Relaxed structures: Fm-3m MgO(100) on P-4m2 AlGaAs2(100) [zincblende (110)]

8 cells of MgO(100) on 3 of AlGaAs2(100), with [011] along [001]; the film is strained by +1.3% and −4.2% in the plane and +0.9% along its normal. The learned potential PET-MAD placed the film on the substrate, for up to three pairs of terminations. DFT then relaxed up to 6 Å on each side of the interface, with the rest of the substrate held and the rest of the film rigid, and the same atoms of each slab alone.

The interface (18 Al, 36 As, 18 Ga, 72 Mg and 72 O atoms), relaxed in r2SCAN+rVV10:
216
Lattice="0 5.6719 0 -11.9877 0 0 0 0 56" pbc="T T F"
As -9.993 4.082 7.094
As -5.997 4.082 7.094
As -2.001 4.082 7.094
Ga -7.995 5.254 7.786
Ga -3.999 5.254 7.786
Ga -0.003 5.254 7.786
Al -9.99 2.846 9.226
Al -5.994 2.846 9.226
Al -1.998 2.846 9.226
As -7.994 1.431 9.343
As -3.998 1.431 9.343
As -0.002 1.431 9.343
As -9.987 4.216 11.298
As -5.991 4.216 11.298
As -1.995 4.216 11.298
Ga -11.984 5.653 11.341
Ga -7.988 5.653 11.341
Ga -3.992 5.653 11.341
As -7.992 1.421 13.319
As -3.996 1.421 13.319
As 0 1.421 13.319
Al -9.99 2.836 13.319
Al -5.994 2.836 13.319
Al -1.998 2.836 13.319
Ga -7.992 0 15.317
Ga -3.996 0 15.317
Ga 0 0 15.317
As -9.99 4.251 15.317
As -5.994 4.251 15.317
As -1.998 4.251 15.317
As -7.992 1.421 17.315
As -3.996 1.421 17.315
As 0 1.421 17.315
Al -9.99 2.836 17.315
Al -5.994 2.836 17.315
Al -1.998 2.836 17.315
Ga -7.992 0 19.313
Ga -3.996 0 19.313
Ga 0 0 19.313
As -9.99 4.251 19.313
As -5.994 4.251 19.313
As -1.998 4.251 19.313
As -7.992 1.421 21.311
As -3.996 1.421 21.311
As 0 1.421 21.311
Al -9.99 2.836 21.311
Al -5.994 2.836 21.311
Al -1.998 2.836 21.311
Ga -7.992 0 23.309
Ga -3.996 0 23.309
Ga 0 0 23.309
As -9.99 4.251 23.309
As -5.994 4.251 23.309
As -1.998 4.251 23.309
As -7.996 1.414 25.299
As -3.989 1.414 25.299
As 0.001 1.441 25.258
Al -9.978 2.841 25.332
Al -5.992 2.843 25.306
Al -2.007 2.841 25.333
Ga -11.985 5.622 27.161
Ga -8.096 0.013 27.308
Ga -3.889 0.013 27.31
As -5.992 4.376 27.269
As -10.028 4.196 27.397
As -1.955 4.197 27.398
Al -5.991 2.516 28.755
As -11.984 1.156 29.215
As -8.034 1.398 29.305
As -3.948 1.4 29.307
Al -10.133 2.704 29.405
Al -1.847 2.704 29.406
O -10.391 3.244 31.184
O -1.585 3.244 31.184
Mg -11.981 4.775 31.421
Mg -11.98 1.725 31.836
O -10.44 0.341 32.029
O -1.533 0.341 32.03
Mg -8.858 1.677 31.951
Mg -5.986 1.703 32.046
Mg -3.114 1.677 31.953
Mg -8.909 4.606 31.956
Mg -3.063 4.606 31.958
O -7.472 3.156 32.08
O -4.501 3.156 32.081
Mg -5.986 4.562 32.125
O -7.44 0.281 32.183
O -4.532 0.281 32.184
O -11.98 1.812 33.997
Mg -10.502 0.315 34.057
Mg -1.47 0.315 34.057
O -9.03 1.764 34.133
O -2.942 1.764 34.133
O -9.028 4.549 34.141
O -2.945 4.549 34.141
O -11.98 4.552 34.138
Mg -7.486 0.313 34.183
Mg -4.487 0.313 34.183
O -5.986 1.739 34.215
Mg -7.49 3.149 34.155
Mg -4.482 3.149 34.155
O -5.986 4.554 34.235
Mg -10.495 3.175 34.26
Mg -1.477 3.175 34.26
O -10.495 0.33 36.26
O -7.501 0.32 36.286
O -4.471 0.32 36.286
O -1.476 0.33 36.26
Mg -11.98 1.73 36.302
Mg -8.986 1.735 36.275
Mg -5.986 1.742 36.277
Mg -2.986 1.735 36.275
O -10.498 3.154 36.296
O -7.504 3.154 36.294
O -4.468 3.154 36.294
O -1.474 3.154 36.296
Mg -11.98 4.594 36.281
Mg -8.987 4.58 36.277
Mg -5.986 4.566 36.282
Mg -2.985 4.58 36.278
Mg -10.481 0.321 38.401
Mg -7.484 0.321 38.401
Mg -4.487 0.321 38.401
Mg -1.49 0.321 38.401
O -11.98 1.739 38.401
O -8.983 1.739 38.401
O -5.986 1.739 38.401
O -2.989 1.739 38.401
Mg -10.481 3.157 38.401
Mg -7.484 3.157 38.401
Mg -4.487 3.157 38.401
Mg -1.49 3.157 38.401
O -11.98 4.575 38.401
O -8.983 4.575 38.401
O -5.986 4.575 38.401
O -2.989 4.575 38.401
O -10.481 0.321 40.513
O -7.484 0.321 40.513
O -4.487 0.321 40.513
O -1.49 0.321 40.513
Mg -11.98 1.739 40.513
Mg -8.983 1.739 40.513
Mg -5.986 1.739 40.513
Mg -2.989 1.739 40.513
O -10.481 3.157 40.513
O -7.484 3.157 40.513
O -4.487 3.157 40.513
O -1.49 3.157 40.513
Mg -11.98 4.575 40.513
Mg -8.983 4.575 40.513
Mg -5.986 4.575 40.513
Mg -2.989 4.575 40.513
Mg -10.481 0.321 42.624
Mg -7.484 0.321 42.624
Mg -4.487 0.321 42.624
Mg -1.49 0.321 42.624
O -11.98 1.739 42.624
O -8.983 1.739 42.624
O -5.986 1.739 42.624
O -2.989 1.739 42.624
Mg -10.481 3.157 42.624
Mg -7.484 3.157 42.624
Mg -4.487 3.157 42.624
Mg -1.49 3.157 42.624
O -11.98 4.575 42.624
O -8.983 4.575 42.624
O -5.986 4.575 42.624
O -2.989 4.575 42.624
O -10.483 0.321 44.721
O -7.486 0.321 44.721
O -4.489 0.321 44.721
O -1.492 0.321 44.721
Mg -11.982 1.739 44.739
Mg -8.985 1.739 44.739
Mg -5.988 1.739 44.739
Mg -2.991 1.739 44.739
O -10.483 3.157 44.721
O -7.486 3.157 44.721
O -4.489 3.157 44.721
O -1.492 3.157 44.721
Mg -11.982 4.575 44.739
Mg -8.985 4.575 44.739
Mg -5.988 4.575 44.739
Mg -2.991 4.575 44.739
Mg -10.484 0.321 46.847
Mg -7.487 0.321 46.847
Mg -4.49 0.321 46.847
Mg -1.493 0.321 46.847
O -11.982 1.739 46.828
O -8.985 1.739 46.828
O -5.988 1.739 46.828
O -2.991 1.739 46.828
Mg -10.484 3.157 46.847
Mg -7.487 3.157 46.847
Mg -4.49 3.157 46.847
Mg -1.493 3.157 46.847
O -11.982 4.575 46.828
O -8.985 4.575 46.828
O -5.988 4.575 46.828
O -2.991 4.575 46.828
Mg -11.982 1.739 48.95
Mg -8.986 1.739 48.95
Mg -5.989 1.739 48.95
Mg -2.992 1.739 48.95
Mg -11.982 4.575 48.95
Mg -8.986 4.575 48.95
Mg -5.989 4.575 48.95
Mg -2.992 4.575 48.95
O -10.483 0.321 48.963
O -7.486 0.321 48.963
O -4.489 0.321 48.963
O -1.493 0.321 48.963
O -10.483 3.157 48.963
O -7.486 3.157 48.963
O -4.489 3.157 48.963
O -1.493 3.157 48.963

The strained slab of Fm-3m MgO(100) alone (72 Mg and 72 O atoms), relaxed in r2SCAN+rVV10:
144
Lattice="0 5.6719 0 -11.9877 0 0 0 0 30.24" pbc="T T F"
O -10.478 0.317 6.634
O -7.481 0.317 6.634
O -4.484 0.317 6.634
O -1.487 0.317 6.634
O -10.478 3.153 6.634
O -7.481 3.153 6.634
O -4.484 3.153 6.634
O -1.487 3.153 6.634
Mg -11.976 1.735 6.673
Mg -8.979 1.735 6.673
Mg -5.982 1.735 6.673
Mg -2.986 1.735 6.673
Mg -11.976 4.571 6.673
Mg -8.979 4.571 6.673
Mg -5.982 4.571 6.673
Mg -2.986 4.571 6.673
Mg -10.478 0.317 8.77
Mg -7.481 0.317 8.77
Mg -4.484 0.317 8.77
Mg -1.487 0.317 8.77
O -11.976 1.735 8.777
O -8.979 1.735 8.777
O -5.982 1.735 8.777
O -2.986 1.735 8.777
Mg -10.478 3.153 8.77
Mg -7.481 3.153 8.77
Mg -4.484 3.153 8.77
Mg -1.487 3.153 8.77
O -11.976 4.571 8.777
O -8.979 4.571 8.777
O -5.982 4.571 8.777
O -2.986 4.571 8.777
O -10.478 0.317 10.891
O -7.481 0.317 10.891
O -4.484 0.317 10.891
O -1.487 0.317 10.891
Mg -11.976 1.735 10.892
Mg -8.979 1.735 10.892
Mg -5.982 1.735 10.892
Mg -2.985 1.735 10.892
O -10.478 3.153 10.891
O -7.481 3.153 10.891
O -4.484 3.153 10.891
O -1.487 3.153 10.891
Mg -11.976 4.571 10.892
Mg -8.979 4.571 10.892
Mg -5.982 4.571 10.892
Mg -2.985 4.571 10.892
Mg -10.477 0.317 13.008
Mg -7.481 0.317 13.008
Mg -4.484 0.317 13.008
Mg -1.487 0.317 13.008
O -11.976 1.735 13.008
O -8.979 1.735 13.008
O -5.982 1.735 13.008
O -2.985 1.735 13.008
Mg -10.477 3.153 13.008
Mg -7.481 3.153 13.008
Mg -4.484 3.153 13.008
Mg -1.487 3.153 13.008
O -11.976 4.571 13.008
O -8.979 4.571 13.008
O -5.982 4.571 13.008
O -2.985 4.571 13.008
O -10.477 0.317 15.12
O -7.481 0.317 15.12
O -4.484 0.317 15.12
O -1.487 0.317 15.12
Mg -11.976 1.735 15.12
Mg -8.979 1.735 15.12
Mg -5.982 1.735 15.12
Mg -2.985 1.735 15.12
O -10.477 3.153 15.12
O -7.481 3.153 15.12
O -4.484 3.153 15.12
O -1.487 3.153 15.12
Mg -11.976 4.571 15.12
Mg -8.979 4.571 15.12
Mg -5.982 4.571 15.12
Mg -2.985 4.571 15.12
Mg -10.477 0.317 17.232
Mg -7.481 0.317 17.232
Mg -4.484 0.317 17.232
Mg -1.487 0.317 17.232
O -11.976 1.735 17.232
O -8.979 1.735 17.232
O -5.982 1.735 17.232
O -2.985 1.735 17.232
Mg -10.477 3.153 17.232
Mg -7.481 3.153 17.232
Mg -4.484 3.153 17.232
Mg -1.487 3.153 17.232
O -11.976 4.571 17.232
O -8.979 4.571 17.232
O -5.982 4.571 17.232
O -2.985 4.571 17.232
O -10.479 0.317 19.328
O -7.482 0.317 19.328
O -4.485 0.317 19.328
O -1.488 0.317 19.328
Mg -11.978 1.735 19.347
Mg -8.981 1.735 19.347
Mg -5.984 1.735 19.347
Mg -2.987 1.735 19.347
O -10.479 3.153 19.328
O -7.482 3.153 19.328
O -4.485 3.153 19.328
O -1.488 3.153 19.328
Mg -11.978 4.571 19.347
Mg -8.981 4.571 19.347
Mg -5.984 4.571 19.347
Mg -2.987 4.571 19.347
O -11.978 1.735 21.436
O -8.982 1.735 21.436
O -5.985 1.735 21.436
O -2.988 1.735 21.436
O -11.978 4.571 21.436
O -8.982 4.571 21.436
O -5.985 4.571 21.436
O -2.988 4.571 21.436
Mg -10.48 0.317 21.454
Mg -7.483 0.317 21.454
Mg -4.486 0.317 21.454
Mg -1.489 0.317 21.454
Mg -10.48 3.153 21.454
Mg -7.483 3.153 21.454
Mg -4.486 3.153 21.454
Mg -1.489 3.153 21.454
O -10.48 0.318 23.571
O -7.483 0.318 23.571
O -4.486 0.318 23.571
O -1.489 0.318 23.571
Mg -11.979 1.735 23.557
Mg -8.982 1.735 23.557
Mg -5.985 1.735 23.557
Mg -2.988 1.735 23.557
O -10.48 3.154 23.571
O -7.483 3.154 23.571
O -4.486 3.154 23.571
O -1.489 3.154 23.571
Mg -11.979 4.571 23.557
Mg -8.982 4.571 23.557
Mg -5.985 4.571 23.557
Mg -2.988 4.571 23.557

The interface (18 Al, 36 As, 18 Ga, 72 Mg and 72 O atoms), relaxed in r2SCAN+rVV10:
216
Lattice="0 5.6719 0 -11.9877 0 0 0 0 56" pbc="T T F"
As -8.001 1.241 6.831
As -4.005 1.241 6.831
As -0.009 1.241 6.831
Al -9.998 2.427 7.488
Al -6.002 2.427 7.488
Al -2.006 2.427 7.488
Ga -7.992 0.022 8.978
Ga -3.996 0.022 8.978
Ga 0 0.022 8.978
As -9.991 4.26 9.07
As -5.995 4.26 9.07
As -1.999 4.26 9.07
As -7.995 1.405 11.045
As -3.999 1.405 11.045
As -0.003 1.405 11.045
Al -9.992 2.828 11.07
Al -5.996 2.828 11.07
Al -2 2.828 11.07
Ga -7.992 0 13.055
Ga -3.996 0 13.055
Ga 0 0 13.055
As -9.99 4.251 13.055
As -5.994 4.251 13.055
As -1.998 4.251 13.055
As -7.992 1.421 15.053
As -3.996 1.421 15.053
As 0 1.421 15.053
Al -9.99 2.836 15.053
Al -5.994 2.836 15.053
Al -1.998 2.836 15.053
Ga -7.992 0 17.051
Ga -3.996 0 17.051
Ga 0 0 17.051
As -9.99 4.251 17.051
As -5.994 4.251 17.051
As -1.998 4.251 17.051
As -7.992 1.421 19.049
As -3.996 1.421 19.049
As 0 1.421 19.049
Al -9.99 2.836 19.049
Al -5.994 2.836 19.049
Al -1.998 2.836 19.049
Ga -7.992 0 21.047
Ga -3.996 0 21.047
Ga 0 0 21.047
As -9.99 4.251 21.047
As -5.994 4.251 21.047
As -1.998 4.251 21.047
As -7.992 1.421 23.045
As -3.996 1.421 23.045
As 0 1.421 23.045
Al -9.99 2.836 23.045
Al -5.994 2.836 23.045
Al -1.998 2.836 23.045
Ga -7.992 5.663 25.029
Ga -3.996 5.659 25.025
Ga 0.001 5.66 25.026
As -9.989 4.234 25.058
As -5.995 4.233 25.059
As -1.997 4.234 25.059
As -7.991 1.448 27.026
As -3.994 1.438 27.019
As -0.002 1.442 27.021
Al -9.997 2.862 27.117
Al -5.983 2.859 27.116
Al -2.001 2.853 27.111
Ga -7.988 5.289 28.601
Ga -3.99 5.292 28.608
Ga -0.008 5.291 28.605
As -9.995 4.102 29.24
As -5.985 4.098 29.236
As -2 4.09 29.227
Mg -2.146 4.086 32.243
O -3.656 5.518 32.206
O -0.636 5.518 32.219
Mg -11.129 1.263 32.318
Mg -8.146 1.262 32.339
Mg -5.157 1.263 32.304
Mg -2.147 1.264 32.283
O -9.634 2.669 32.302
O -6.657 2.67 32.292
O -3.655 2.671 32.252
O -0.638 2.671 32.262
Mg -11.128 4.088 32.29
Mg -8.146 4.089 32.321
Mg -5.158 4.087 32.27
O -9.634 5.517 32.275
O -6.658 5.517 32.261
O -11.144 1.256 34.408
O -8.142 1.256 34.422
O -5.142 1.255 34.399
O -2.15 1.255 34.385
Mg -9.643 2.677 34.413
Mg -6.642 2.678 34.407
Mg -3.646 2.679 34.384
Mg -0.653 2.679 34.39
O -11.143 4.097 34.401
O -8.142 4.096 34.415
O -5.143 4.098 34.391
O -2.15 4.098 34.378
Mg -9.643 5.511 34.411
Mg -6.642 5.511 34.406
Mg -3.647 5.51 34.386
Mg -0.652 5.51 34.391
Mg -11.144 1.258 36.521
Mg -8.142 1.258 36.524
Mg -5.142 1.258 36.519
Mg -2.15 1.258 36.515
O -9.644 2.677 36.52
O -6.641 2.677 36.518
O -3.645 2.677 36.51
O -0.654 2.677 36.512
Mg -11.143 4.095 36.521
Mg -8.142 4.095 36.524
Mg -5.143 4.095 36.519
Mg -2.15 4.095 36.516
O -9.644 5.512 36.521
O -6.641 5.512 36.519
O -3.645 5.512 36.512
O -0.654 5.512 36.514
O -11.14 1.258 38.636
O -8.143 1.258 38.636
O -5.146 1.258 38.636
O -2.149 1.258 38.636
Mg -9.642 2.676 38.636
Mg -6.645 2.676 38.636
Mg -3.648 2.676 38.636
Mg -0.651 2.676 38.636
O -11.14 4.094 38.636
O -8.143 4.094 38.636
O -5.146 4.094 38.636
O -2.149 4.094 38.636
Mg -9.642 5.512 38.636
Mg -6.645 5.512 38.636
Mg -3.648 5.512 38.636
Mg -0.651 5.512 38.636
Mg -11.14 1.258 40.748
Mg -8.143 1.258 40.748
Mg -5.146 1.258 40.748
Mg -2.149 1.258 40.748
O -9.642 2.676 40.748
O -6.645 2.676 40.748
O -3.648 2.676 40.748
O -0.651 2.676 40.748
Mg -11.14 4.094 40.748
Mg -8.143 4.094 40.748
Mg -5.146 4.094 40.748
Mg -2.149 4.094 40.748
O -9.642 5.512 40.748
O -6.645 5.512 40.748
O -3.648 5.512 40.748
O -0.651 5.512 40.748
O -11.14 1.258 42.86
O -8.143 1.258 42.86
O -5.146 1.258 42.86
O -2.149 1.258 42.86
Mg -9.642 2.676 42.86
Mg -6.645 2.676 42.86
Mg -3.648 2.676 42.86
Mg -0.651 2.676 42.86
O -11.14 4.094 42.86
O -8.143 4.094 42.86
O -5.146 4.094 42.86
O -2.149 4.094 42.86
Mg -9.642 5.512 42.86
Mg -6.645 5.512 42.86
Mg -3.648 5.512 42.86
Mg -0.651 5.512 42.86
Mg -11.142 1.258 44.974
Mg -8.145 1.258 44.974
Mg -5.148 1.258 44.974
Mg -2.151 1.258 44.974
O -9.643 2.676 44.956
O -6.646 2.676 44.956
O -3.649 2.676 44.956
O -0.652 2.676 44.956
Mg -11.142 4.094 44.974
Mg -8.145 4.094 44.974
Mg -5.148 4.094 44.974
Mg -2.151 4.094 44.974
O -9.643 5.512 44.956
O -6.646 5.512 44.956
O -3.649 5.512 44.956
O -0.652 5.512 44.956
O -11.142 1.258 47.063
O -8.146 1.258 47.063
O -5.149 1.258 47.063
O -2.152 1.258 47.063
Mg -9.644 2.676 47.082
Mg -6.647 2.676 47.082
Mg -3.65 2.676 47.082
Mg -0.653 2.676 47.082
O -11.142 4.094 47.063
O -8.146 4.094 47.063
O -5.149 4.094 47.063
O -2.152 4.094 47.063
Mg -9.644 5.512 47.082
Mg -6.647 5.512 47.082
Mg -3.65 5.512 47.082
Mg -0.653 5.512 47.082
Mg -11.143 1.259 49.185
Mg -8.146 1.259 49.185
Mg -5.149 1.259 49.185
Mg -2.152 1.259 49.185
O -9.644 2.677 49.198
O -6.647 2.677 49.198
O -3.65 2.677 49.198
O -0.653 2.677 49.198
Mg -11.143 4.095 49.185
Mg -8.146 4.095 49.185
Mg -5.149 4.095 49.185
Mg -2.152 4.095 49.185
O -9.644 5.513 49.198
O -6.647 5.513 49.198
O -3.65 5.513 49.198
O -0.653 5.513 49.198
